Relaxed point defects in BiScSe (Pnma)

Each is one defect in a periodic cell, named by the atoms that it adds and removes. Nearby atoms may have rearranged, and its site needn't be the most stable one. Unless it was free, the lattice is the bulk crystal's, which may come from another functional.

One Se vacancy (Bi24Sc24Se23), relaxed in r2SCAN:
71
Lattice="0 0 -13.0304 0 12.0243 19.5455 14.3268 0 0" pbc="T T T"
Sc 9.475 1.002 -10.652
Bi 6.411 1.002 -10.648
Se 11.584 1.002 -9.102
Bi 0.752 3.021 -7.588
Sc 12.017 2.998 -7.472
Se 9.974 3.014 -5.84
Sc 2.586 1.002 -5.741
Bi 13.89 1.002 -5.632
Bi 6.518 1.002 -4.382
Sc 9.56 1.002 -4.23
Sc 9.555 5.015 -4.208
Bi 6.541 5.058 -4.243
Se 2.788 2.96 -4.028
Se 11.579 1.002 -2.566
Se 11.584 5.005 -2.565
Bi 7.768 2.969 -2.373
Sc 4.782 3.009 -2.35
Bi 0.604 3.004 -0.983
Bi 0.625 7.01 -0.977
Sc 11.907 3.001 -0.921
Sc 11.942 7.021 -0.948
Se 4.425 1.002 -0.724
Se 4.426 5.006 -0.701
Se 9.846 2.983 0.712
Se 9.918 6.989 0.703
Sc 2.38 1.002 0.899
Sc 2.383 5.017 0.925
Bi 13.693 1.002 0.971
Bi 13.694 5.011 0.971
Sc 9.506 4.996 2.34
Bi 6.541 8.97 2.272
Sc 9.555 9.013 2.307
Bi 6.497 4.989 2.369
Se 2.777 2.999 2.535
Se 2.734 7.003 2.582
Se 11.575 4.995 3.942
Se 11.584 9.023 3.95
Sc 4.781 6.987 4.211
Sc 4.66 2.863 4.326
Bi 7.702 2.961 4.325
Bi 7.802 7.011 4.259
Bi 0.625 7.018 5.538
Bi 0.604 11.024 5.532
Sc 11.942 7.007 5.567
Sc 11.907 11.027 5.594
Se 4.426 9.022 5.814
Se 4.455 4.969 5.857
Se 9.918 7.04 7.218
Se 9.846 11.046 7.227
Bi 13.738 4.959 7.45
Sc 2.383 9.011 7.44
Sc 2.408 5.02 7.459
Bi 13.694 9.017 7.487
Bi 6.497 9.04 8.884
Sc 9.506 9.032 8.856
Se 2.734 7.026 9.098
Se 2.777 11.03 9.05
Se 11.575 9.034 10.457
Sc 4.781 7.042 10.726
Bi 7.802 7.017 10.774
Bi 7.702 11.068 10.84
Sc 4.66 11.166 10.842
Bi 0.752 11.008 11.957
Sc 12.017 11.03 12.074
Se 4.455 9.059 12.372
Se 9.974 11.014 13.706
Sc 2.408 9.008 13.974
Bi 13.738 9.069 13.965
Se 2.788 11.068 15.518
Sc 4.782 11.019 17.196
Bi 7.768 11.06 17.173
